Relaxed surfaces of SiB3 (Imma)

Miller indices refer to the conventional cell with roughly a = 8.4 Å, b = 12.6 Å, c = 6.2 Å. A slab's termination, or an adsorbate's site, needn't be the most stable one. Unless it was free, the lattice is the bulk crystal's, which may come from another functional.

A (110) slab with H added as an adsorbate (48 B, 1 H and 16 Si atoms), relaxed in r2SCAN with the first 33 atoms held:
65
Lattice="6.2055 0 0 3.1027 7.5429 0 0 0 27.6676" pbc="T T F"
B 3.054 5.494 5.749
Si 6.159 0.113 6.442
B 4.416 6.204 6.401
B 7.906 6.221 6.448
B 3.967 4.553 6.845
Si 6.16 6.943 6.776
B 2.127 4.572 6.862
B 6.177 2.051 7.508
B 3.031 5.894 7.599
B 5.2 3.626 7.692
B 7.102 3.653 7.697
Si 3.067 1.253 7.982
B 1.392 2.149 8.549
B 4.762 2.082 8.549
B 6.141 4.556 8.977
B 6.197 1.22 9.115
Si 3.603 6.833 9.24
Si 5.892 6.558 9.258
B 4.747 3.61 9.468
B 7.55 3.673 9.48
Si 3.044 4.548 10.004
B 0.96 2.142 10.288
B 5.208 2.099 10.278
B 6.15 3.598 10.549
B 6.213 7.434 11.049
B 2.136 1.409 11.348
B 4.069 1.375 11.347
Si 3.076 6.407 11.616
B 4.788 7.394 12.104
B 7.607 7.352 12.096
Si 5.808 4.452 12.393
B 3.114 2.274 12.574
B 6.194 6.442 12.594
Si 3.502 4.264 12.797
B 4.527 1.321 13.062
B 1.696 1.364 13.073
Si 6.232 2.375 13.545
B 5.24 7.34 13.826
B 7.174 7.306 13.825
B 3.096 1.284 14.121
B 3.166 5.115 14.648
B 4.111 6.613 14.907
B 8.35 6.572 14.898
Si 6.276 4.102 15.417
B 4.569 5.112 15.75
B 7.979 5.051 15.738
Si 5.703 1.86 15.85
Si 3.411 2.167 15.932
B 3.121 7.498 16.069
B 3.178 4.177 16.242
B 4.554 6.648 16.642
B 7.924 6.58 16.644
Si 6.249 7.496 17.184
B 6.265 2.949 17.458
B 2.226 5.088 17.517
B 4.106 5.12 17.524
B 3.138 6.711 17.687
B 7.148 4.193 18.338
B 5.39 4.212 18.356
Si 3.166 1.767 18.466
Si 6.264 1.101 18.652
B 1.348 2.602 18.713
B 4.976 2.622 18.752
B 6.278 3.499 19.731
H 6.306 3.671 20.906

A (110) slab with H added as an adsorbate (48 B, 1 H and 16 Si atoms, net moment 1 μB), relaxed in HSE06+D4 with the first 33 atoms held:
65
Lattice="6.2055 0 0 3.1027 7.5429 0 0 0 27.6676" pbc="T T F"
B 3.054 5.494 5.749
Si 6.159 0.113 6.442
B 4.416 6.204 6.401
B 7.906 6.221 6.448
B 3.967 4.553 6.845
Si 6.16 6.943 6.776
B 2.127 4.572 6.862
B 6.177 2.051 7.508
B 3.031 5.894 7.599
B 5.2 3.626 7.692
B 7.102 3.653 7.697
Si 3.067 1.253 7.982
B 1.392 2.149 8.549
B 4.762 2.082 8.549
B 6.141 4.556 8.977
B 6.197 1.22 9.115
Si 3.603 6.833 9.24
Si 5.892 6.558 9.258
B 4.747 3.61 9.468
B 7.55 3.673 9.48
Si 3.044 4.548 10.004
B 0.96 2.142 10.288
B 5.208 2.099 10.278
B 6.15 3.598 10.549
B 6.213 7.434 11.049
B 2.136 1.409 11.348
B 4.069 1.375 11.347
Si 3.076 6.407 11.616
B 4.788 7.394 12.104
B 7.607 7.352 12.096
Si 5.808 4.452 12.393
B 3.114 2.274 12.574
B 6.194 6.442 12.594
Si 3.509 4.255 12.77
B 4.524 1.323 13.053
B 1.697 1.362 13.063
Si 6.237 2.358 13.488
B 5.243 7.342 13.806
B 7.171 7.31 13.807
B 3.091 1.272 14.097
B 3.168 5.123 14.593
B 8.359 6.576 14.848
B 4.104 6.616 14.856
Si 6.281 4.111 15.338
B 4.572 5.122 15.684
B 7.982 5.059 15.674
Si 5.722 1.857 15.769
Si 3.447 2.224 15.839
B 3.121 7.497 16.017
B 3.183 4.202 16.179
B 4.554 6.649 16.579
B 7.932 6.579 16.582
Si 6.252 7.515 17.068
B 6.278 2.938 17.366
B 2.227 5.092 17.448
B 4.117 5.124 17.451
B 3.141 6.71 17.626
Si 3.169 1.868 18.306
B 5.406 4.206 18.267
B 7.15 4.187 18.254
Si 6.262 1.1 18.54
B 1.363 2.591 18.614
B 4.968 2.617 18.641
B 6.284 3.472 19.633
H 6.303 3.639 20.81

A (110) slab with H added as an adsorbate (48 B, 1 H and 16 Si atoms), relaxed in RPBE with the first 49 atoms held:
65
Lattice="6.2593 0 0 3.1296 7.6016 0 0 0 27.7779" pbc="T T F"
B 3.082 5.518 5.757
B 4.45 6.248 6.421
Si 6.215 0.12 6.49
B 7.983 6.267 6.472
Si 6.214 6.99 6.783
B 2.141 4.6 6.881
B 4.005 4.58 6.862
B 6.229 2.067 7.522
B 3.059 5.911 7.643
B 5.247 3.648 7.702
B 7.158 3.677 7.708
Si 3.09 1.255 8.004
B 4.801 2.098 8.569
B 1.401 2.167 8.57
B 6.191 4.586 8.995
B 6.249 1.237 9.139
Si 5.95 6.604 9.29
Si 3.651 6.906 9.279
B 4.788 3.637 9.488
B 7.61 3.701 9.502
Si 3.07 4.601 9.976
B 5.249 2.117 10.314
B 0.968 2.161 10.325
B 6.198 3.629 10.582
B 6.267 7.492 11.095
B 2.153 1.419 11.394
B 4.104 1.385 11.393
Si 3.105 6.438 11.672
B 7.675 7.406 12.146
B 4.83 7.447 12.154
Si 5.853 4.487 12.435
B 3.141 2.288 12.631
B 6.248 6.487 12.647
Si 3.535 4.288 12.843
B 4.559 1.328 13.124
B 1.714 1.369 13.132
Si 6.284 2.337 13.606
B 5.285 7.39 13.885
B 7.236 7.356 13.884
B 3.122 1.283 14.183
B 3.191 5.146 14.696
B 8.421 6.615 14.953
B 4.14 6.658 14.964
Si 6.319 4.174 15.302
B 4.601 5.138 15.79
B 8.038 5.074 15.775
Si 3.439 2.171 15.988
B 3.14 7.538 16.139
B 3.198 4.189 16.283
Si 5.76 1.883 15.943
B 7.988 6.608 16.709
B 4.589 6.677 16.712
Si 6.3 7.548 17.247
B 6.318 2.929 17.557
B 2.233 5.093 17.573
B 4.14 5.123 17.58
B 3.159 6.722 17.758
B 5.433 4.212 18.425
B 7.205 4.195 18.41
Si 3.191 1.767 18.575
Si 6.31 1.056 18.751
B 1.341 2.591 18.839
B 5.027 2.613 18.882
B 6.327 3.561 19.837
H 6.353 3.758 21.017

A (110) slab (48 B and 16 Si atoms), relaxed in RPBE with the first 49 atoms held:
64
Lattice="6.2593 0 0 3.1296 7.6016 0 0 0 27.7779" pbc="T T F"
B 3.082 5.518 5.757
B 4.45 6.248 6.421
Si 6.215 0.12 6.49
B 7.983 6.267 6.472
Si 6.214 6.99 6.783
B 2.141 4.6 6.881
B 4.005 4.58 6.862
B 6.229 2.067 7.522
B 3.059 5.911 7.643
B 5.247 3.648 7.702
B 7.158 3.677 7.708
Si 3.09 1.255 8.004
B 4.801 2.098 8.569
B 1.401 2.167 8.57
B 6.191 4.586 8.995
B 6.249 1.237 9.139
Si 5.95 6.604 9.29
Si 3.651 6.906 9.279
B 4.788 3.637 9.488
B 7.61 3.701 9.502
Si 3.07 4.601 9.976
B 5.249 2.117 10.314
B 0.968 2.161 10.325
B 6.198 3.629 10.582
B 6.267 7.492 11.095
B 2.153 1.419 11.394
B 4.104 1.385 11.393
Si 3.105 6.438 11.672
B 7.675 7.406 12.146
B 4.83 7.447 12.154
Si 5.853 4.487 12.435
B 3.141 2.288 12.631
B 6.248 6.487 12.647
Si 3.535 4.288 12.843
B 4.559 1.328 13.124
B 1.714 1.369 13.132
Si 6.284 2.337 13.606
B 5.285 7.39 13.885
B 7.236 7.356 13.884
B 3.122 1.283 14.183
B 3.191 5.146 14.696
B 8.421 6.615 14.953
B 4.14 6.658 14.964
Si 6.319 4.174 15.302
B 4.601 5.138 15.79
B 8.038 5.074 15.775
Si 3.439 2.171 15.988
B 3.14 7.538 16.139
B 3.198 4.189 16.283
Si 5.738 1.869 15.999
B 7.988 6.609 16.708
B 4.588 6.678 16.71
Si 6.299 7.52 17.276
B 6.327 2.863 17.636
B 2.231 5.1 17.571
B 4.141 5.129 17.576
B 3.159 6.709 17.759
B 5.381 4.195 18.418
B 7.251 4.174 18.399
Si 3.175 1.786 18.497
Si 6.303 1.052 18.787
B 1.404 2.505 18.808
B 4.94 2.526 18.861
B 6.307 3.261 19.523

A (110) slab (48 B and 16 Si atoms), relaxed in r2SCAN+rVV10:
64
Lattice="6.1994 0 0 3.0997 7.5361 0 0 0 27.6501" pbc="T T F"
B 6.248 3.179 6.99
B 4.887 3.889 7.645
B 7.6 3.908 7.69
Si 6.246 5.343 7.686
Si 3.145 4.63 8.018
B 5.336 2.238 8.088
B 0.976 2.257 8.103
B 6.273 3.58 8.841
B 6.228 7.275 8.752
B 2.204 1.341 8.94
B 4.104 1.314 8.937
Si 3.135 6.481 9.228
B 7.641 7.306 9.795
B 4.808 7.374 9.794
B 3.164 2.244 10.22
B 6.206 6.445 10.36
Si 3.409 4.244 10.501
Si 5.698 4.514 10.484
B 4.557 1.299 10.714
B 1.755 1.362 10.725
Si 6.258 2.231 11.256
B 7.194 7.325 11.523
B 5.24 7.367 11.532
B 3.153 1.288 11.794
B 3.091 5.12 12.29
B 4.064 6.636 12.589
B 8.333 6.603 12.589
Si 6.226 4.095 12.857
B 7.898 5.039 13.338
B 4.516 5.08 13.345
Si 3.494 2.142 13.636
B 3.109 4.127 13.836
B 3.09 7.504 13.815
Si 5.805 1.953 14.014
B 4.501 6.592 14.312
B 7.883 6.551 14.305
Si 3.073 0 14.793
B 2.135 4.995 15.061
B 4.066 5.028 15.061
B 3.109 6.511 15.36
B 6.146 2.807 15.856
B 5.205 4.306 16.127
B 7.159 4.264 16.118
Si 3.041 1.863 16.394
B 1.344 2.733 16.925
B 4.742 2.796 16.936
Si 8.989 7.386 17.149
Si 6.7 7.117 17.167
B 6.193 5.186 17.29
B 6.135 1.851 17.43
B 4.758 4.324 17.855
B 7.591 4.256 17.856
Si 3.065 5.15 18.423
B 5.195 2.781 18.713
B 7.095 2.754 18.71
B 3.026 0.515 18.809
B 6.171 4.355 18.898
B 2.123 1.837 19.547
B 3.963 1.857 19.562
Si 3.054 7 19.632
B 1.699 0.187 19.96
B 4.412 0.206 20.005
Si 6.153 6.288 19.964
B 3.052 0.915 20.661

A (110) slab (48 B and 16 Si atoms), relaxed in r2SCAN+rVV10:
64
Lattice="6.1994 0 0 3.0997 7.5361 0 0 0 27.2571" pbc="T T F"
B 6.155 7.4 7.005
B 3.877 1.222 7.237
B 2.286 1.243 7.269
Si 3.074 6.25 7.724
B 7.621 7.281 7.85
B 4.722 7.321 7.935
Si 5.852 4.339 8.338
B 3.107 2.266 8.396
B 6.195 6.329 8.399
Si 3.533 4.2 8.531
B 4.568 1.304 8.829
B 1.687 1.339 8.902
Si 6.235 2.3 9.274
B 5.272 7.317 9.639
B 7.167 7.292 9.585
B 3.137 1.241 9.918
B 3.142 5.147 10.334
B 8.347 6.609 10.645
B 4.082 6.642 10.698
Si 6.184 4.178 10.825
B 7.9 5.037 11.342
B 4.52 5.095 11.444
Si 3.519 2.142 11.724
B 3.107 4.128 11.875
B 9.278 7.526 11.885
Si 5.833 1.992 12.006
B 7.866 6.546 12.346
B 4.47 6.597 12.427
Si 6.173 7.427 12.975
B 2.108 4.994 13.078
B 4.028 5.029 13.137
B 3.048 6.502 13.432
B 6.147 2.814 13.825
B 7.128 4.287 14.12
B 5.208 4.323 14.179
Si 3.073 1.89 14.282
B 1.37 2.72 14.83
B 4.766 2.77 14.911
Si 8.932 7.325 15.251
B 6.179 1.79 15.372
B 6.206 5.189 15.382
Si 6.618 7.174 15.533
B 7.619 4.221 15.813
B 4.801 4.279 15.915
Si 3.085 5.139 16.432
B 5.248 2.707 16.612
B 7.182 2.675 16.559
B 6.242 4.169 16.923
B 3.137 0.539 17.339
B 2.173 1.999 17.618
B 4.067 2.025 17.672
Si 3.136 7.016 17.983
B 1.687 0.442 18.355
B 4.568 0.477 18.428
Si 6.632 5.116 18.726
B 3.095 2.987 18.859
Si 2.752 4.977 18.919
B 6.207 7.05 18.861
B 1.623 1.995 19.322
B 4.522 2.036 19.407
Si 6.174 3.066 19.533
B 2.286 0.538 19.988
B 3.877 0.558 20.02
B 3.056 1.916 20.252

A (101) slab (72 B and 24 Si atoms), relaxed in r2SCAN+rVV10:
96
Lattice="8.1487 0 0 -1.51 8.0076 0 0 0 28.6796" pbc="T T F"
Si 2.89 5.561 7.177
Si 5.54 1.816 7.56
B 4.752 6.116 7.848
B 1.902 2.147 7.985
Si 6.888 3.455 8.097
B 2.275 3.792 8.099
B 6.251 6.789 8.176
B 3.6 2.465 8.256
B 4.933 7.956 8.251
Si 1.796 7.169 8.451
B 0.627 3.048 8.673
B 6.021 5.17 8.723
B 2.758 1.02 8.861
B 3.712 6.921 9.025
B 0.959 1.285 9.202
B 7.933 0.017 9.34
B 4.337 5.187 9.394
B 3.337 3.827 9.509
B 6.949 6.333 9.748
B 1.581 4.074 9.812
B 6.274 0.064 10.018
B 3.687 2.167 10.002
Si 0.781 5.933 10.064
B 0.871 2.577 10.409
B 2.203 1.353 10.507
B 5.673 5.381 10.482
B 4.247 6.471 10.601
Si 5.363 1.595 10.927
B 2.472 3.032 10.981
B 5.849 7.05 10.989
Si 7.617 2.414 11.799
Si 5.793 3.953 11.844
Si 0.9 7.86 11.819
Si 2.775 6.418 11.931
B 2.686 3.283 12.692
B 6.062 7.282 12.682
Si 4.645 0.718 12.943
B 7.812 0.954 13.18
B 4.298 3.845 13.195
B 2.892 4.961 13.239
B -0.485 7.784 13.219
Si -0.46 4.373 13.506
B 6.384 0.085 13.767
B 3.715 2.28 13.788
B 1.52 4.053 13.815
B -1.128 6.269 13.804
B 1.999 2.38 14.249
B 5.284 6.421 14.241
B 0.915 1.073 14.431
B 4.192 5.103 14.439
B 7.331 1.233 14.864
B 4.663 3.425 14.876
B 2.473 5.196 14.912
B -0.179 7.413 14.891
Si 6.65 3.119 15.173
B 5.183 7.724 15.441
B 3.293 2.512 15.461
B 1.883 3.632 15.499
B 6.541 6.55 15.485
Si 1.529 6.788 15.737
B 0.155 0.231 15.988
B 3.489 4.179 15.998
Si 3.73 7.57 16.748
Si 6.711 5.061 16.836
Si 3.475 1.137 16.861
Si 0.412 3.553 16.881
B 0.362 0.487 17.699
B 3.678 4.432 17.691
Si 0.8 5.92 17.752
B 3.95 6.113 18.078
B 1.963 1.063 18.173
B 5.286 4.914 18.198
B 0.513 2.144 18.271
Si 5.346 1.611 18.615
B 2.473 5.308 18.662
B -0.073 7.461 18.678
B 7.321 1.17 18.868
B 4.586 3.483 18.932
B 6.379 7.497 19.171
B 2.827 3.687 19.339
B 5.229 6.263 19.285
B 1.798 2.298 19.478
B 3.409 6.555 19.654
B 2.392 0.579 19.819
B 0.005 2.297 20.006
B 5.558 4.611 19.957
Si 4.32 0.384 20.229
B 2.618 5.164 20.428
B -0.382 7.491 20.423
B 4.009 4.085 20.503
B 7.728 0.54 20.58
Si -0.746 4.076 20.583
B 1.126 1.211 20.695
B 4.393 5.682 20.832
Si 0.616 5.705 21.12
Si 4.594 7.615 21.503

A (120) slab (120 B and 40 Si atoms), relaxed in r2SCAN+rVV10 with the first 56 atoms held:
160
Lattice="6.1994 0 0 0 20.8915 0 0 0 26.1392" pbc="T T F"
B 3.115 5.357 11.755
B 3.084 15.802 11.755
B 1.713 4.328 11.927
B 4.517 4.289 11.876
B 1.682 14.735 11.876
B 4.487 14.773 11.927
B 0.016 0.32 12.003
B 4.062 2.586 12.044
B 6.184 10.765 12.003
B 2.137 13.032 12.044
B 2.137 2.61 12.075
Si 3.084 9.709 12.139
B 4.062 13.056 12.075
Si 3.116 20.155 12.139
Si 5.806 7.443 12.343
Si 0.393 17.889 12.343
Si 3.493 7.198 12.527
Si 2.707 17.644 12.527
Si 0.016 4.932 12.731
Si 6.183 15.378 12.731
B 0.962 1.609 12.827
B 5.237 1.586 12.795
B 0.962 12.031 12.795
B 5.237 12.055 12.827
B 3.115 3.876 12.867
B 1.387 10.314 12.943
B 3.084 14.322 12.867
B 4.812 20.759 12.943
B 4.782 10.352 12.994
B 1.418 20.798 12.994
B 6.184 9.285 13.115
B 0.016 19.73 13.115
B 6.184 2.017 14.263
B 0.016 12.463 14.263
B 4.782 0.95 14.384
B 1.387 0.988 14.435
B 1.418 11.396 14.384
B 4.812 11.434 14.435
B 3.115 7.426 14.511
B 3.084 17.872 14.511
Si 0.016 6.37 14.647
B 0.962 9.693 14.552
B 5.237 9.716 14.583
Si 6.183 16.816 14.647
B 5.237 20.138 14.552
B 0.962 20.162 14.583
Si 3.493 4.104 14.851
Si 2.707 14.549 14.851
Si 5.806 3.859 15.035
Si 0.393 14.305 15.035
Si 3.084 1.593 15.239
Si 3.116 12.038 15.239
B 2.137 8.692 15.303
B 4.062 8.716 15.335
B 4.062 19.138 15.303
B 2.137 19.162 15.335
B 4.167 9.259 6.776
B 2.032 19.705 6.776
B 1.161 0.121 7.047
B 5.038 10.567 7.047
B 2.569 9.134 7.125
B 3.63 19.58 7.125
B 0.179 6.973 7.198
B 6.021 17.419 7.198
Si 5.858 1.438 7.388
Si 0.555 3.538 7.438
Si 0.341 11.884 7.388
Si 5.645 13.984 7.438
B 3.825 1.405 7.457
Si 2.896 3.261 7.471
Si 3.264 5.539 7.481
B 2.374 11.851 7.457
Si 3.303 13.707 7.471
Si 2.936 15.984 7.481
B 5.409 8.34 7.644
B 0.79 18.786 7.644
B 2.808 0.097 7.675
B 1.156 8.321 7.691
B 3.391 10.542 7.675
B 5.044 18.766 7.691
B 4.913 6.544 7.864
B 1.286 16.99 7.864
B 1.591 6.534 7.983
B 4.608 16.98 7.983
B 0.132 5.477 8.086
B 6.067 15.922 8.086
B 0.1 8.78 9.171
B 6.1 19.226 9.171
B 4.874 7.712 9.278
B 1.325 18.158 9.278
B 1.494 7.712 9.378
B 4.705 18.158 9.378
B 3.093 3.683 9.507
B 5.294 5.965 9.517
B 3.106 14.129 9.507
B 0.905 16.411 9.517
Si 6.197 2.538 9.63
B 1.024 5.984 9.585
Si 0.002 12.983 9.63
B 5.175 16.43 9.585
Si 2.633 0.398 9.766
Si 3.566 10.844 9.766
Si 0.296 0.166 10.016
Si 5.904 10.612 10.016
Si 3.174 8.429 10.128
Si 3.025 18.875 10.128
B 2.152 4.962 10.337
B 4.09 4.953 10.289
B 0.045 7.29 10.302
B 2.11 15.398 10.289
B 4.047 15.408 10.337
B 6.155 17.736 10.302
B 4.512 3.226 10.428
B 1.688 13.672 10.428
B 1.683 3.258 10.489
B 4.516 13.704 10.489
B 3.087 2.195 10.603
B 3.113 12.641 10.603
B 6.17 0.541 15.387
B 0.03 10.986 15.387
B 1.714 6.96 15.481
B 4.518 6.999 15.521
B 1.681 17.445 15.521
B 4.485 17.406 15.481
B 3.118 5.916 15.669
B 3.081 16.362 15.669
B 3.095 9.158 16.778
B 3.104 19.603 16.778
B 0.054 4.085 16.886
B 1.647 8.086 16.898
B 4.525 8.115 16.942
B 6.145 14.53 16.886
B 4.553 18.532 16.898
B 1.674 18.561 16.942
B 2.122 6.339 17.155
B 4.095 6.353 17.174
B 2.104 16.799 17.174
B 4.078 16.784 17.155
Si 5.783 0.819 17.427
Si 6.182 9.037 17.437
Si 0.417 11.265 17.427
Si 0.017 19.483 17.437
Si 3.465 0.588 17.472
Si 3.09 2.832 17.536
Si 2.734 11.034 17.472
Si 3.11 13.278 17.536
B 3.087 7.663 17.646
B 3.112 18.109 17.646
B 0.921 5.301 17.798
B 5.309 5.308 17.804
B 5.278 15.747 17.798
B 0.891 15.754 17.804
B 1.374 3.638 17.915
B 4.853 3.642 17.908
B 1.346 14.088 17.908
B 4.826 14.083 17.915
B 0.033 2.658 17.975
B 6.167 13.103 17.975
B 0.002 4.204 18.743
B 6.197 14.649 18.743

A (301) slab (120 B and 40 Si atoms), relaxed in r2SCAN+rVV10 with the first 53 atoms held:
160
Lattice="11.9694 0 0 5.3938 10.6852 0 0 0 26.4062" pbc="T T F"
B 11.86 1.028 11.927
B 9.55 4.782 11.927
B 8.582 6.302 11.939
B 6.205 10.164 11.939
Si 6.596 0.376 11.972
B 13.021 2.307 12.197
B 5.549 3.438 12.17
B 11.215 5.242 12.197
B 9.709 7.634 12.21
B 14.252 8.747 12.17
B 7.903 10.569 12.21
B 2.725 1.654 12.299
Si 2.698 5.343 12.294
B 11.386 7.03 12.299
Si 10.014 1.074 12.622
Si 8.759 3.114 12.622
Si 6.702 6.401 12.635
Si 5.447 8.441 12.635
B 5.752 1.88 13.047
B 4.075 2.484 12.959
Si 12.763 4.171 12.963
B 12.736 7.861 12.959
B 12.952 9.63 13.047
B 1.209 0.767 13.087
B 4.246 4.273 13.06
B 9.912 6.076 13.087
B 14.409 7.208 13.06
B 6.879 3.213 13.318
B 5.911 4.733 13.33
B 15.571 8.486 13.33
Si 8.865 9.138 13.285
B 14.65 10.036 13.318
B 4.734 1.818 14.467
B 3.766 3.338 14.479
B 13.358 7.2 14.479
Si 7.174 8.098 14.512
B 12.437 8.749 14.467
B 0.733 0.474 14.71
B 6.398 2.278 14.737
B 4.892 4.67 14.75
B 9.435 5.783 14.71
B 15.056 7.605 14.75
B 13.598 10.028 14.737
Si 9.851 2.379 14.834
B 6.57 4.066 14.838
B 15.272 9.375 14.838
Si 3.943 0.15 15.162
Si 1.886 3.437 15.175
Si 12.6 5.477 15.175
Si 10.592 8.795 15.162
Si 7.947 1.208 15.503
B 7.919 4.897 15.498
B 16.622 10.206 15.498
Si 13.75 4.778 6.597
Si 6.923 0.578 7.122
Si 3.627 5.915 7.129
B 2.07 2.931 7.215
B 12.231 5.869 7.215
B 3.546 2.078 7.302
B 6.353 3.905 7.323
B 12.134 7.572 7.302
B 15.031 9.254 7.323
B 3.253 0.339 7.457
Si 8.231 7.37 7.547
B 10.45 8.093 7.457
Si 7 9.369 7.547
Si 10.851 1.704 7.554
Si 9.699 3.576 7.554
Si 10.385 10.074 7.705
B 4.959 3.001 7.826
B 13.595 8.417 7.826
B 12.664 2.338 7.919
B 5.168 4.925 7.912
B 11.082 4.91 7.919
B 15.407 7.736 7.912
B 2.137 1.483 8.028
B 6.677 2.377 7.959
B 10.968 6.582 8.028
B 13.812 10.232 7.959
B 7.828 3.745 8.142
B 6.992 5.346 8.123
B 4.635 9.175 8.123
B 15.552 10.643 8.142
B 5.618 2.425 9.392
Si 11.36 3.308 9.39
B 4.682 3.995 9.368
B 14.358 7.722 9.368
B 13.378 9.266 9.392
B 7.333 2.85 9.628
B 5.89 5.302 9.577
B 16.069 8.211 9.577
B 14.53 10.605 9.628
B 1.557 1.062 9.665
B 7.558 4.624 9.689
B 10.331 6.254 9.665
B 16.215 10.006 9.689
Si 7.569 8.341 9.756
Si 4.832 0.685 10.024
Si 11.47 9.348 10.024
Si 2.799 4.086 10.06
Si 13.59 6 10.06
Si 5.648 7.159 10.349
B 0.166 0.159 10.417
B 8.899 5.419 10.417
B 6.034 3.752 10.488
B 9.072 7.219 10.525
B 14.75 9.038 10.488
B 7.245 10.188 10.525
B 12.346 1.964 10.578
B 10.605 4.794 10.578
Si 8.288 1.417 10.715
B 2.998 0.788 10.763
B 2.093 2.341 10.779
B 11.715 6.156 10.779
B 10.736 7.664 10.763
B 11.39 1.309 15.592
B 5.132 3.131 15.582
B 9.589 4.235 15.592
B 8.123 6.66 15.593
B 13.789 8.513 15.582
B 6.319 9.593 15.593
B 2.071 0.257 15.841
B 1.09 1.782 15.849
B 10.764 5.513 15.849
Si 4.08 6.194 15.831
B 9.845 7.075 15.841
B 10.88 0.403 17.061
B 8.55 4.188 17.061
Si 14.377 5.164 17.117
B 7.594 5.775 17.059
B 5.29 9.519 17.059
B 4.653 2.805 17.152
B 13.282 8.232 17.152
B 12.003 1.815 17.26
B 10.317 4.555 17.26
B 8.769 7.123 17.25
B 7.023 9.96 17.25
B 1.799 1.15 17.388
B 10.519 6.43 17.388
B 0.418 0.268 17.842
B 9.109 5.595 17.842
Si 5.729 5.87 17.845
Si 4.534 7.811 17.845
Si 10.392 10.078 17.809
Si 9.001 0.515 17.859
B 3.184 1.985 17.937
Si 7.804 2.461 17.859
B 11.889 7.29 17.937
B 3.343 3.664 18.006
B 13.459 6.676 18.006
B 4.766 1.329 18.114
Si 8.468 8.894 18.098
B 12.016 8.998 18.114
B 4.994 4.086 18.349
B 14.58 7.959 18.349
B 5.893 2.588 18.396
B 13.648 9.437 18.396
Si 11.328 3.288 18.519
B 4.313 2.7 19.022
B 13.035 7.976 19.022

A (010) slab (48 B and 16 Si atoms), relaxed in r2SCAN+rVV10:
64
Lattice="6.1994 0 0 0 8.3523 0 0 0 26.2664" pbc="T T F"
Si 1.749 2.269 7.634
Si 1.749 6.083 7.634
Si 3.079 4.176 7.824
Si 0.031 0 7.911
B 2.865 0.878 8.612
B 0.169 3.256 8.579
B 0.169 5.096 8.579
B 2.865 7.474 8.612
B 4.404 0 8.907
B 4.865 4.176 8.86
B 1.519 4.176 9.233
B 1.524 0 9.308
B 4.033 1.448 9.903
B 5.223 2.714 9.88
B 5.223 5.638 9.88
B 4.033 6.904 9.903
B 2.108 1.452 10.115
B 0.953 2.708 10.093
B 0.953 5.644 10.093
B 2.108 6.9 10.115
B 4.74 4.176 10.747
B 4.519 0 10.79
B 1.711 0 11.049
B 1.359 4.176 10.997
B 3.152 0.921 11.427
B 6.114 3.26 11.389
B 6.114 5.092 11.389
B 3.152 7.431 11.427
Si 6.177 0 11.949
Si 3.091 4.176 11.918
Si 3.512 1.928 13.146
Si 5.788 2.248 13.12
Si 5.788 6.104 13.12
Si 3.512 6.424 13.146
Si 0.008 0 14.348
Si 3.122 4.176 14.318
B 6.147 3.255 14.839
B 6.147 5.097 14.839
B 3.185 0.916 14.878
B 3.185 7.436 14.878
B 1.388 4.176 15.217
B 1.741 0 15.27
B 4.559 0 15.519
B 4.78 4.176 15.476
B 2.147 1.468 16.173
B 0.992 2.724 16.151
B 0.992 5.628 16.151
B 2.147 6.885 16.173
B 4.076 1.462 16.386
B 5.266 2.728 16.364
B 5.266 5.624 16.364
B 4.076 6.891 16.386
B 1.581 0 17.033
B 1.575 4.176 16.958
B 4.434 0 17.406
B 4.895 4.176 17.359
B 2.931 0.92 17.688
B 0.235 3.298 17.655
B 0.235 5.055 17.655
B 2.931 7.433 17.688
Si 0.021 0 18.442
Si 3.068 4.176 18.355
Si 1.351 1.907 18.632
Si 1.351 6.445 18.632
